Relaxed structures from a DFT study of O on C's site at the Si core of the basal 30° Shockley partial in SiC (P63mc)

They can include metastable forms and reference structures, such as a clean host or a free molecule. Learned potentials proposed many of the starting structures, and made any amorphous part.

The defect in the dipole's cell (C447OSi448, charge +2), relaxed in r2SCAN:
896
Lattice="19.1785 -20.1684 -0.681 18.2296 20.1684 0.7312 0 0 12.3107" pbc="T T T"
C 20.74 -0.311 0.034
Si 11.871 0.265 0.049
Si 17.154 0.312 0.04
Si 20.828 -2.2 0.144
C 15.404 -0.329 0.093
C 17.26 -17.958 0.191
Si 20.833 -17.333 0.192
C 20.884 -15.443 0.247
C 20.901 -5.352 0.246
Si 19.108 -4.728 0.233
C 19.064 -2.832 0.165
C 24.447 -2.8 0.188
Si 15.496 -2.218 0.198
Si 26.221 -2.174 0.208
C 15.548 -15.436 0.29
Si 19.114 -14.808 0.26
C 19.14 -12.914 0.292
C 24.501 -12.93 0.312
Si 15.586 -12.285 0.329
Si 20.926 -12.291 0.291
C 15.591 -10.403 0.328
C 20.931 -10.399 0.302
Si 17.369 -9.77 0.304
Si 22.713 -9.767 0.322
C 17.362 -7.878 0.287
C 22.707 -7.863 0.316
Si 15.582 -7.258 0.302
Si 20.918 -7.246 0.285
C 15.565 -5.374 0.275
C 26.275 -5.318 0.345
Si 13.783 -4.753 0.315
Si 24.471 -4.708 0.275
C 13.746 -2.861 0.279
Si 10.25 -2.316 0.338
C 13.804 -12.906 0.371
C 10.256 -10.39 0.432
C 26.287 -10.408 0.379
Si 12.036 -9.77 0.38
Si 28.07 -9.779 0.443
C 12.032 -7.891 0.36
Si 10.252 -7.281 0.42
Si 26.28 -7.234 0.381
C 10.249 -5.411 0.423
C 28.065 -7.862 0.463
Si 8.478 -4.782 0.496
Si 29.888 -4.736 0.498
C 8.485 -2.905 0.535
C 29.921 -2.825 0.523
C 31.666 -5.353 0.575
Si 4.994 -2.221 0.647
Si 8.665 0.247 0.591
C 3.213 -2.844 0.66
Si 31.741 -2.219 0.653
C 5.067 -0.328 0.746
Si 30.104 0.33 0.727
C 31.802 -0.319 0.81
Si 3.319 0.312 0.773
Si 35.402 0.322 0.833
C 3.42 2.201 0.87
Si 7.049 2.785 0.936
C 8.847 2.114 0.988
Si 33.739 2.849 0.965
C 7.089 4.683 0.993
Si 5.303 5.334 0.962
Si 7.111 7.853 1.037
C 30.178 2.176 1.052
Si 10.7 5.293 1.12
Si 32.019 5.376 1.081
C 10.691 7.209 1.12
Si 28.484 2.934 1.159
C 28.483 4.788 1.17
C 26.711 7.29 1.24
Si 12.474 7.849 1.202
Si 28.486 7.91 1.179
C 12.464 9.752 1.21
Si 24.925 10.403 1.231
C 24.927 12.282 1.225
Si 12.472 12.913 1.234
C 25.021 2.256 1.336
C 12.501 4.683 1.258
C 23.192 4.75 1.333
Si 16.08 5.349 1.33
Si 26.709 5.417 1.254
C 16.055 7.246 1.283
C 21.388 7.263 1.314
Si 17.829 7.876 1.306
Si 23.155 7.898 1.291
C 17.818 9.766 1.291
C 23.15 9.775 1.269
Si 14.248 10.386 1.256
Si 19.596 10.4 1.293
C 14.25 12.29 1.272
C 19.6 12.293 1.298
Si 17.825 12.915 1.303
Si 23.156 12.911 1.27
C 17.845 14.806 1.331
C 23.17 14.793 1.299
Si 16.075 15.436 1.326
Si 21.406 15.432 1.333
C 14.346 2.19 1.426
C 19.717 2.215 1.44
Si 12.527 2.785 1.356
Si 17.923 2.837 1.435
Si 23.231 2.867 1.39
C 17.872 4.726 1.364
Si 21.408 5.374 1.351
C 16.117 17.334 1.387
Si 17.914 17.963 1.408
Si 19.821 0.321 1.55
Si 25.176 0.384 1.512
C 17.982 19.859 1.491
C 18.074 -0.321 1.584
C 23.431 -0.292 1.563
Si 14.457 0.299 1.605
C 19.923 -17.959 1.716
Si 18.164 -17.326 1.736
C 16.401 -2.845 1.736
C 21.75 -2.818 1.702
Si 18.157 -2.209 1.692
Si 23.522 -2.184 1.702
O 28.862 -0.489 1.74
C 12.668 -0.351 1.697
C 18.212 -15.439 1.793
Si 16.448 -14.801 1.827
Si 21.792 -14.816 1.795
C 21.817 -12.918 1.828
Si 18.253 -12.288 1.836
Si 23.606 -12.298 1.848
C 18.259 -10.401 1.841
Si 20.039 -9.768 1.838
C 14.694 -7.879 1.85
C 20.031 -7.872 1.825
Si 18.248 -7.252 1.818
C 18.229 -5.363 1.783
C 23.586 -5.336 1.819
Si 16.443 -4.737 1.796
Si 21.786 -4.719 1.778
C 27.162 -2.776 1.812
Si 12.831 -2.232 1.81
C 16.469 -12.911 1.858
Si 12.923 -12.27 1.918
C 12.926 -10.397 1.91
C 23.609 -10.4 1.866
Si 14.702 -9.768 1.87
Si 25.392 -9.77 1.909
C 25.387 -7.855 1.914
Si 12.913 -7.262 1.886
Si 23.597 -7.238 1.859
C 12.895 -5.377 1.87
Si 11.114 -4.755 1.945
Si 27.165 -4.705 1.895
Si 9.363 -9.769 1.979
C 9.361 -7.896 1.965
Si 7.588 -7.273 2.024
Si 28.963 -7.238 2.019
C 7.596 -5.399 2.045
C 28.964 -5.317 2.021
C 11.069 -2.83 1.952
Si 28.955 -2.282 1.987
Si 5.836 -4.748 2.104
Si 32.571 -4.72 2.141
Si 7.663 -2.258 2.116
C 5.873 -2.855 2.161
C 32.601 -2.814 2.203
Si 2.342 -2.208 2.209
Si 34.412 -2.199 2.248
C 7.824 -0.367 2.194
C 2.408 -0.313 2.288
Si 0.656 0.32 2.309
Si 6.022 0.286 2.275
C 34.462 -0.301 2.352
Si 32.699 0.344 2.389
C 6.123 2.174 2.442
Si 4.342 2.818 2.426
C 32.826 2.222 2.495
C 4.393 4.711 2.485
Si 9.782 2.725 2.619
Si 31.089 2.861 2.596
C 9.793 4.644 2.623
C 31.115 4.744 2.62
Si 8.001 5.305 2.557
C 8.008 7.219 2.581
Si 9.793 7.843 2.648
C 27.639 2.31 2.699
Si 29.366 5.421 2.699
C 29.373 7.292 2.706
C 9.787 9.752 2.673
Si 11.569 10.387 2.738
Si 25.863 2.906 2.845
C 25.839 4.778 2.814
Si 13.398 5.327 2.799
C 13.377 7.23 2.758
C 24.048 7.277 2.828
Si 15.155 7.865 2.809
Si 20.495 7.886 2.85
Si 25.816 7.909 2.784
C 15.142 9.761 2.803
C 20.486 9.771 2.831
C 25.815 9.779 2.762
Si 16.924 10.395 2.826
Si 22.261 10.404 2.812
C 11.566 12.301 2.759
C 16.926 12.294 2.837
C 22.265 12.291 2.811
Si 15.147 12.916 2.821
Si 20.492 12.916 2.837
C 15.165 14.813 2.848
C 11.61 2.135 2.898
C 22.372 2.227 2.945
C 15.196 4.713 2.87
C 20.535 4.734 2.901
Si 18.749 5.361 2.895
Si 24.058 5.395 2.857
C 18.724 7.255 2.852
C 20.511 14.802 2.865
Si 18.744 15.436 2.88
C 18.785 17.331 2.936
Si 27.916 0.495 2.97
C 17.046 2.206 2.982
Si 15.244 2.824 2.954
Si 20.584 2.848 2.964
C 15.413 -0.333 3.137
C 20.728 -0.311 3.104
C 26.182 -0.257 3.083
Si 17.158 0.311 3.096
Si 22.476 0.335 3.066
C 19.061 -2.832 3.244
Si 20.825 -2.2 3.22
C 17.257 -17.954 3.262
Si 20.834 -17.333 3.267
C 20.885 -15.443 3.324
Si 19.114 -14.807 3.336
C 15.565 -5.374 3.349
C 20.9 -5.353 3.323
Si 19.107 -4.728 3.311
C 13.747 -2.865 3.335
C 24.46 -2.79 3.273
Si 15.496 -2.221 3.262
Si 26.245 -2.154 3.316
Si 11.795 0.255 3.298
C 15.546 -15.43 3.364
C 13.803 -12.899 3.446
C 19.139 -12.913 3.369
C 24.499 -12.926 3.389
Si 15.586 -12.282 3.404
Si 20.926 -12.291 3.368
C 15.592 -10.401 3.403
C 20.931 -10.399 3.38
Si 17.37 -9.77 3.381
Si 22.713 -9.768 3.399
C 12.033 -7.89 3.437
C 17.363 -7.878 3.362
C 22.706 -7.864 3.393
Si 15.583 -7.258 3.379
Si 20.918 -7.246 3.362
C 26.278 -5.314 3.436
Si 13.784 -4.755 3.387
Si 24.477 -4.701 3.358
C 10.256 -10.387 3.509
C 26.287 -10.407 3.458
Si 12.037 -9.769 3.456
Si 28.07 -9.776 3.521
C 28.066 -7.857 3.542
Si 10.252 -7.282 3.488
Si 26.281 -7.229 3.466
C 10.248 -5.414 3.494
Si 8.475 -4.788 3.585
Si 29.867 -4.68 3.587
C 8.473 -2.916 3.646
C 29.86 -2.701 3.603
Si 10.23 -2.315 3.599
C 31.647 -5.325 3.653
C 3.214 -2.843 3.731
Si 4.996 -2.221 3.716
Si 31.695 -2.153 3.731
C 5.076 -0.327 3.789
Si 3.323 0.312 3.829
Si 8.593 0.262 3.84
C 31.708 -0.251 3.887
Si 35.397 0.327 3.898
C 3.423 2.201 3.944
Si 7.035 2.8 4.021
Si 33.736 2.855 4.04
Si 5.299 5.34 4.04
C 8.812 2.138 4.085
C 7.082 4.693 4.073
Si 7.111 7.854 4.115
C 10.219 -0.505 4.161
Si 29.958 0.499 4.187
C 30.207 2.336 4.178
Si 10.702 5.293 4.194
Si 32.018 5.385 4.155
C 10.692 7.21 4.196
Si 28.477 2.983 4.252
C 12.506 4.687 4.329
C 28.474 4.829 4.255
Si 26.703 5.433 4.333
C 26.705 7.302 4.318
Si 12.474 7.849 4.28
Si 28.484 7.915 4.256
C 12.464 9.754 4.287
C 23.15 9.777 4.346
Si 14.245 10.391 4.334
Si 24.925 10.404 4.308
C 14.243 12.3 4.35
C 24.928 12.283 4.301
Si 12.462 12.929 4.312
Si 23.156 12.911 4.345
C 25.013 2.251 4.409
Si 12.54 2.795 4.427
C 17.87 4.724 4.441
C 23.189 4.751 4.411
Si 16.079 5.348 4.408
Si 21.407 5.374 4.428
C 16.054 7.245 4.361
C 21.387 7.264 4.391
Si 17.829 7.877 4.383
Si 23.154 7.899 4.367
C 17.817 9.767 4.368
Si 19.595 10.4 4.37
C 19.599 12.294 4.375
Si 17.823 12.916 4.38
C 17.843 14.808 4.408
C 23.171 14.793 4.372
Si 16.074 15.441 4.402
Si 21.406 15.432 4.407
C 14.363 2.191 4.498
C 19.715 2.214 4.517
Si 17.921 2.835 4.512
Si 23.23 2.867 4.463
C 16.114 17.339 4.457
Si 17.911 17.965 4.481
C 23.389 -0.295 4.61
Si 19.811 0.32 4.624
Si 25.131 0.363 4.555
C 17.978 19.861 4.561
C 18.056 -0.32 4.662
Si 14.542 0.298 4.667
C 19.926 -17.96 4.791
Si 18.165 -17.326 4.81
C 16.39 -2.841 4.814
C 21.742 -2.822 4.777
Si 18.149 -2.209 4.769
Si 23.509 -2.183 4.775
C 12.852 -0.366 4.754
C 18.212 -15.438 4.869
Si 16.447 -14.798 4.904
Si 21.788 -14.813 4.874
C 16.468 -12.908 4.936
C 21.815 -12.915 4.906
Si 18.252 -12.287 4.913
Si 23.605 -12.298 4.927
C 18.259 -10.4 4.919
C 23.609 -10.4 4.945
Si 14.709 -9.771 4.948
Si 20.038 -9.769 4.916
C 14.706 -7.89 4.927
C 20.03 -7.871 4.902
Si 18.246 -7.251 4.896
Si 23.596 -7.238 4.935
C 12.929 -5.416 4.947
C 18.225 -5.362 4.861
C 23.584 -5.338 4.895
Si 16.438 -4.736 4.874
Si 21.783 -4.72 4.855
C 27.193 -2.737 4.912
Si 12.876 -2.26 4.884
Si 12.926 -12.263 4.998
C 12.929 -10.391 4.988
Si 25.392 -9.769 4.988
C 9.364 -7.888 5.043
C 25.386 -7.854 4.994
Si 12.931 -7.282 4.964
Si 11.154 -4.835 5.02
Si 27.184 -4.671 4.982
C 11.169 -3.006 5.022
Si 9.365 -9.764 5.058
Si 7.587 -7.274 5.103
Si 28.966 -7.228 5.094
C 7.588 -5.403 5.126
C 28.972 -5.306 5.103
Si 5.826 -4.754 5.182
Si 32.57 -4.712 5.212
C 5.84 -2.869 5.24
Si 7.6 -2.25 5.198
Si 29.004 -2.131 5.22
C 32.6 -2.806 5.258
Si 2.348 -2.208 5.285
Si 34.411 -2.195 5.315
C 7.612 -0.357 5.294
C 2.426 -0.313 5.361
C 34.48 -0.298 5.41
Si 0.664 0.319 5.381
Si 5.925 0.302 5.365
Si 32.726 0.354 5.449
C 6.098 2.187 5.522
Si 4.331 2.83 5.506
C 32.839 2.236 5.576
C 4.386 4.719 5.563
Si 8.003 5.306 5.633
C 29.157 -0.269 5.668
Si 9.8 2.738 5.686
Si 31.112 2.917 5.685
C 9.798 4.651 5.7
C 31.13 4.786 5.715
C 8.009 7.219 5.659
Si 9.794 7.843 5.726
C 9.787 9.753 5.749
C 27.595 2.374 5.793
Si 29.374 5.443 5.778
C 13.376 7.228 5.836
C 29.375 7.308 5.785
C 25.816 9.784 5.841
Si 11.569 10.389 5.815
C 11.566 12.304 5.837
C 10.245 -0.514 5.901
Si 25.838 2.937 5.92
C 25.823 4.8 5.891
Si 13.396 5.324 5.88
Si 24.05 5.406 5.935
C 18.724 7.255 5.929
C 24.043 7.286 5.906
Si 15.155 7.865 5.886
Si 20.495 7.886 5.927
Si 25.815 7.914 5.862
C 15.142 9.761 5.878
C 20.486 9.771 5.908
Si 16.924 10.395 5.903
Si 22.261 10.405 5.889
C 16.925 12.295 5.914
C 22.266 12.293 5.888
Si 15.147 12.918 5.898
Si 20.493 12.917 5.914
C 15.164 14.816 5.923
C 20.512 14.804 5.942
C 11.641 2.154 5.957
C 22.373 2.228 6.023
Si 15.24 2.822 6.035
Si 20.584 2.848 6.04
C 15.194 4.712 5.95
C 20.535 4.735 5.978
Si 18.749 5.361 5.972
Si 18.745 15.438 5.956
C 18.787 17.333 6.009
C 25.957 -0.29 6.106
Si 22.469 0.335 6.135
C 17.044 2.206 6.064
C 15.405 -0.329 6.247
C 20.724 -0.313 6.179
Si 11.871 0.265 6.204
Si 17.155 0.312 6.194
Si 27.582 0.562 6.206
C 17.266 -17.955 6.34
Si 20.832 -17.333 6.346
C 19.059 -2.834 6.319
Si 20.821 -2.202 6.296
C 15.552 -15.428 6.445
C 20.883 -15.443 6.402
Si 19.113 -14.808 6.415
C 19.138 -12.914 6.447
Si 20.925 -12.291 6.446
C 17.363 -7.877 6.442
Si 20.917 -7.247 6.44
C 15.565 -5.373 6.43
C 20.899 -5.355 6.4
Si 19.106 -4.729 6.388
Si 24.47 -4.705 6.435
C 13.747 -2.861 6.434
C 24.434 -2.805 6.351
Si 15.496 -2.218 6.352
Si 26.203 -2.15 6.372
C 13.807 -12.888 6.53
C 24.501 -12.929 6.467
Si 15.588 -12.278 6.486
C 15.594 -10.398 6.484
C 20.931 -10.399 6.458
C 26.288 -10.407 6.535
Si 12.037 -9.768 6.536
Si 17.371 -9.768 6.459
Si 22.713 -9.768 6.477
C 12.033 -7.889 6.516
C 22.705 -7.864 6.471
Si 15.583 -7.257 6.457
Si 26.282 -7.223 6.541
C 26.279 -5.305 6.51
Si 13.783 -4.753 6.47
Si 10.25 -2.316 6.494
C 10.257 -10.385 6.588
Si 28.07 -9.775 6.597
C 28.066 -7.855 6.616
Si 10.252 -7.281 6.576
C 10.249 -5.411 6.579
C 31.67 -5.348 6.73
Si 8.478 -4.782 6.652
Si 29.896 -4.706 6.676
C 8.485 -2.905 6.69
C 29.938 -2.807 6.723
Si 8.665 0.248 6.746
C 3.212 -2.844 6.814
Si 4.994 -2.221 6.802
Si 31.749 -2.189 6.821
C 5.066 -0.327 6.9
Si 3.318 0.312 6.926
C 31.881 -0.292 6.985
Si 35.408 0.326 6.971
C 3.419 2.201 7.024
Si 30.162 0.353 7.11
C 8.847 2.114 7.144
Si 7.049 2.785 7.091
Si 33.747 2.856 7.116
C 7.089 4.683 7.149
Si 5.303 5.335 7.117
C 30.209 2.255 7.205
Si 32.027 5.401 7.239
Si 7.112 7.854 7.192
Si 28.491 2.988 7.311
C 28.492 4.836 7.329
Si 10.7 5.293 7.275
C 10.691 7.21 7.275
Si 28.486 7.917 7.336
C 12.501 4.683 7.413
Si 26.71 5.432 7.407
C 16.055 7.246 7.437
C 26.709 7.303 7.395
Si 12.474 7.85 7.357
Si 23.152 7.902 7.446
C 12.464 9.753 7.363
C 17.818 9.766 7.445
C 23.149 9.778 7.424
Si 14.249 10.388 7.411
Si 19.596 10.4 7.447
Si 24.925 10.405 7.388
C 14.251 12.292 7.428
C 24.927 12.283 7.381
Si 12.473 12.92 7.39
Si 23.156 12.911 7.425
C 25.007 2.253 7.493
Si 12.527 2.785 7.511
Si 23.225 2.869 7.544
C 17.871 4.726 7.518
C 23.186 4.753 7.489
Si 16.08 5.349 7.485
Si 21.404 5.375 7.506
C 21.386 7.265 7.469
Si 17.829 7.877 7.46
C 19.6 12.294 7.452
Si 17.824 12.916 7.457
C 17.844 14.808 7.484
C 23.17 14.793 7.454
Si 16.074 15.44 7.477
Si 21.406 15.432 7.487
C 16.115 17.339 7.529
Si 25.074 0.36 7.633
C 14.347 2.19 7.582
C 19.717 2.215 7.595
Si 17.923 2.837 7.59
Si 17.913 17.965 7.556
C 17.985 19.86 7.633
C 18.073 -0.322 7.74
C 23.356 -0.3 7.712
Si 19.818 0.321 7.704
Si 18.155 -2.21 7.847
Si 14.459 0.299 7.76
C 19.925 -17.961 7.871
Si 18.166 -17.328 7.891
C 18.212 -15.44 7.949
C 18.228 -5.364 7.939
Si 21.78 -4.723 7.933
C 16.4 -2.845 7.892
C 21.734 -2.825 7.858
Si 23.499 -2.189 7.854
C 12.669 -0.351 7.852
Si 16.449 -14.801 7.983
Si 21.791 -14.817 7.951
C 16.469 -12.911 8.015
C 21.817 -12.918 7.983
Si 18.253 -12.288 7.992
Si 23.606 -12.299 8.004
C 18.259 -10.401 7.997
C 23.608 -10.4 8.022
Si 14.704 -9.766 8.026
Si 20.039 -9.769 7.994
C 14.695 -7.878 8.006
C 20.031 -7.872 7.981
Si 12.914 -7.262 8.042
Si 18.248 -7.252 7.974
Si 23.595 -7.239 8.014
C 12.895 -5.377 8.025
C 23.582 -5.34 7.974
Si 16.443 -4.738 7.951
C 27.206 -2.723 7.973
Si 12.831 -2.233 7.965
Si 12.926 -12.265 8.079
C 12.928 -10.393 8.069
Si 9.364 -9.769 8.136
Si 25.392 -9.769 8.064
C 9.361 -7.896 8.121
C 25.386 -7.854 8.068
Si 11.114 -4.755 8.101
Si 27.189 -4.669 8.051
C 11.069 -2.83 8.107
Si 7.588 -7.272 8.18
Si 28.964 -7.237 8.173
C 7.596 -5.399 8.201
C 28.973 -5.326 8.181
Si 5.835 -4.748 8.259
Si 32.582 -4.729 8.293
C 5.872 -2.855 8.316
Si 7.663 -2.258 8.271
Si 29.05 -2.168 8.262
C 7.822 -0.367 8.349
C 32.63 -2.828 8.353
Si 2.341 -2.209 8.363
Si 34.432 -2.203 8.401
C 2.408 -0.314 8.441
Si 6.021 0.286 8.43
C 34.526 -0.307 8.506
Si 0.657 0.319 8.461
Si 32.788 0.335 8.535
C 29.273 -0.296 8.605
Si 27.644 0.563 8.551
C 6.122 2.173 8.597
Si 4.341 2.817 8.581
C 4.392 4.711 8.64
C 32.853 2.224 8.65
Si 31.114 2.885 8.725
Si 8.001 5.305 8.712
C 8.008 7.218 8.736
Si 9.782 2.725 8.774
C 9.793 4.644 8.778
C 31.13 4.763 8.78
Si 9.793 7.843 8.803
C 9.787 9.752 8.826
C 27.628 2.383 8.879
Si 29.377 5.434 8.856
C 13.377 7.23 8.912
C 29.377 7.302 8.867
Si 25.816 7.911 8.94
C 25.815 9.78 8.919
Si 11.569 10.386 8.892
C 11.568 12.298 8.913
Si 25.854 2.933 8.995
C 15.196 4.713 9.025
C 25.831 4.796 8.966
Si 13.398 5.327 8.954
Si 24.053 5.404 9.01
C 18.724 7.255 9.007
C 24.045 7.284 8.983
Si 15.156 7.864 8.964
Si 20.494 7.887 9.005
C 15.144 9.759 8.956
C 20.486 9.771 8.986
Si 16.926 10.393 8.981
Si 22.261 10.405 8.967
C 16.93 12.291 8.992
C 22.265 12.292 8.967
Si 15.153 12.912 8.976
Si 20.492 12.916 8.992
C 15.175 14.808 9.002
C 20.511 14.803 9.02
Si 18.744 15.436 9.033
C 11.61 2.135 9.053
C 17.047 2.206 9.138
C 22.367 2.228 9.104
Si 15.244 2.823 9.11
Si 20.58 2.849 9.12
C 20.533 4.735 9.057
Si 18.748 5.362 9.05
C 18.783 17.332 9.087
C 26.072 -0.248 9.209
Si 22.457 0.337 9.227
C 15.414 -0.333 9.293
C 20.718 -0.313 9.269
Si 17.16 0.311 9.253
C 17.267 -17.959 9.423
Si 20.833 -17.335 9.423
C 19.058 -2.834 9.401
C 24.452 -2.793 9.422
Si 15.497 -2.221 9.418
Si 20.819 -2.203 9.377
Si 26.232 -2.138 9.44
C 15.551 -15.436 9.525
C 20.885 -15.444 9.48
Si 19.114 -14.809 9.493
C 19.139 -12.915 9.525
C 24.498 -12.927 9.544
Si 20.925 -12.292 9.524
C 20.931 -10.4 9.535
Si 17.37 -9.77 9.537
C 17.363 -7.878 9.518
C 22.705 -7.866 9.549
Si 15.583 -7.258 9.535
Si 20.917 -7.248 9.518
C 15.566 -5.374 9.505
C 20.898 -5.355 9.479
Si 13.784 -4.755 9.542
Si 19.105 -4.73 9.467
Si 24.476 -4.701 9.508
C 13.748 -2.865 9.491
Si 11.795 0.255 9.453
C 13.804 -12.905 9.609
Si 15.586 -12.285 9.562
C 15.592 -10.403 9.559
C 26.287 -10.41 9.612
Si 12.037 -9.769 9.613
Si 22.713 -9.769 9.555
C 12.033 -7.89 9.593
Si 10.252 -7.282 9.644
Si 26.282 -7.227 9.614
C 10.247 -5.413 9.649
C 26.28 -5.309 9.58
C 10.257 -10.388 9.667
Si 28.069 -9.78 9.674
C 28.065 -7.864 9.693
Si 8.475 -4.788 9.74
Si 29.896 -4.725 9.746
C 31.672 -5.358 9.808
C 8.473 -2.915 9.801
C 29.941 -2.824 9.793
Si 10.23 -2.315 9.754
C 3.212 -2.843 9.886
Si 4.995 -2.221 9.871
Si 31.755 -2.2 9.894
C 5.075 -0.327 9.944
Si 3.321 0.311 9.985
Si 8.593 0.262 9.995
C 31.881 -0.3 10.055
Si 35.421 0.321 10.062
Si 30.162 0.367 10.071
C 3.422 2.2 10.1
C 8.812 2.138 10.24
Si 7.035 2.8 10.176
Si 33.747 2.849 10.195
C 7.081 4.693 10.228
Si 5.299 5.339 10.195
C 10.219 -0.505 10.316
C 30.224 2.245 10.264
Si 10.701 5.293 10.349
Si 32.022 5.377 10.315
Si 7.111 7.853 10.27
Si 28.509 2.959 10.372
C 28.492 4.811 10.411
C 10.692 7.209 10.351
Si 12.474 7.848 10.434
Si 28.487 7.912 10.415
C 12.465 9.751 10.441
C 12.506 4.687 10.485
Si 26.713 5.424 10.483
C 16.054 7.245 10.516
C 21.387 7.265 10.547
C 26.711 7.296 10.473
Si 17.829 7.876 10.538
Si 23.154 7.9 10.523
C 17.818 9.765 10.524
C 23.15 9.777 10.502
Si 14.249 10.385 10.488
Si 19.596 10.399 10.525
Si 24.925 10.404 10.465
C 14.253 12.288 10.505
C 19.601 12.293 10.531
C 24.927 12.283 10.458
Si 12.474 12.911 10.466
Si 17.826 12.914 10.536
Si 23.156 12.911 10.501
C 23.17 14.793 10.527
C 25.006 2.265 10.565
Si 12.54 2.795 10.582
Si 23.222 2.873 10.619
C 17.87 4.724 10.597
C 23.188 4.754 10.565
Si 16.079 5.347 10.563
Si 21.405 5.376 10.583
C 17.848 14.805 10.564
Si 16.079 15.435 10.558
Si 21.406 15.432 10.563
C 16.124 17.333 10.616
Si 17.918 17.962 10.639
Si 25.108 0.386 10.689
C 14.363 2.191 10.654
C 19.716 2.214 10.675
Si 17.921 2.835 10.669
C 17.994 19.857 10.724
C 18.058 -0.32 10.823
C 23.392 -0.297 10.785
Si 14.542 0.298 10.823
Si 19.813 0.321 10.789
C 21.744 -2.822 10.933
Si 18.15 -2.209 10.927
Si 23.511 -2.189 10.927
C 12.852 -0.366 10.909
C 19.928 -17.962 10.951
Si 18.167 -17.329 10.972
C 18.213 -15.441 11.028
Si 21.789 -14.813 11.029
C 18.225 -5.363 11.018
C 23.584 -5.338 11.048
Si 16.438 -4.736 11.03
Si 21.783 -4.721 11.009
C 16.39 -2.841 10.971
C 27.196 -2.746 11.045
Si 12.876 -2.259 11.039
Si 16.449 -14.803 11.062
C 16.469 -12.912 11.093
C 21.815 -12.916 11.061
Si 18.253 -12.288 11.07
Si 23.605 -12.299 11.082
C 12.927 -10.396 11.145
C 18.258 -10.401 11.075
C 23.608 -10.4 11.1
Si 14.707 -9.774 11.104
Si 20.038 -9.769 11.072
Si 25.392 -9.771 11.141
C 14.705 -7.892 11.083
C 20.03 -7.872 11.059
C 25.386 -7.857 11.144
Si 12.93 -7.282 11.12
Si 18.246 -7.252 11.052
Si 23.596 -7.239 11.089
C 12.929 -5.416 11.103
Si 27.183 -4.687 11.124
Si 12.924 -12.27 11.155
Si 9.364 -9.766 11.213
C 9.364 -7.889 11.199
Si 28.963 -7.247 11.248
Si 11.154 -4.835 11.175
C 11.169 -3.006 11.177
Si 7.586 -7.274 11.259
C 7.588 -5.404 11.281
C 28.969 -5.338 11.253
Si 5.826 -4.754 11.337
Si 29.019 -2.197 11.287
Si 32.582 -4.736 11.368
C 5.839 -2.869 11.395
C 32.627 -2.835 11.431
Si 7.6 -2.25 11.353
Si 2.349 -2.209 11.443
C 7.612 -0.358 11.449
Si 34.43 -2.208 11.481
C 2.428 -0.314 11.521
C 29.172 -0.28 11.5
Si 0.667 0.317 11.545
Si 5.925 0.302 11.521
C 34.51 -0.312 11.59
Si 32.769 0.326 11.604
C 6.098 2.187 11.678
C 32.846 2.21 11.733
Si 4.331 2.829 11.662
C 4.386 4.718 11.718
Si 27.605 0.534 11.839
Si 9.8 2.738 11.841
Si 31.109 2.855 11.802
Si 8.003 5.306 11.789
C 8.008 7.218 11.814
C 27.607 2.328 11.928
C 9.798 4.651 11.855
C 31.121 4.735 11.866
Si 29.373 5.42 11.934
C 29.376 7.29 11.945
Si 9.793 7.842 11.881
C 9.787 9.751 11.905
C 25.833 4.789 12.043
Si 13.396 5.324 12.035
C 13.376 7.228 11.991
Si 15.155 7.863 12.042
Si 25.818 7.908 12.017
C 15.144 9.758 12.035
C 25.817 9.779 11.996
Si 11.57 10.384 11.97
Si 22.261 10.405 12.045
C 11.568 12.295 11.992
C 22.266 12.292 12.045
C 10.245 -0.514 12.055
C 11.64 2.154 12.112
Si 25.834 2.931 12.075
C 15.194 4.712 12.106
C 20.536 4.734 12.135
Si 18.749 5.361 12.128
Si 24.053 5.402 12.088
C 18.725 7.255 12.085
C 24.047 7.281 12.06
Si 20.495 7.886 12.083
C 20.486 9.771 12.064
Si 16.925 10.392 12.059
C 16.93 12.29 12.07
Si 15.153 12.91 12.053
Si 20.493 12.916 12.07
C 15.174 14.805 12.081
C 20.513 14.803 12.099
Si 18.746 15.436 12.113
C 17.043 2.206 12.22
C 22.377 2.228 12.181
Si 15.24 2.822 12.19
Si 20.585 2.848 12.198
C 18.789 17.331 12.17
C 26.072 -0.274 12.297
Si 22.49 0.338 12.309
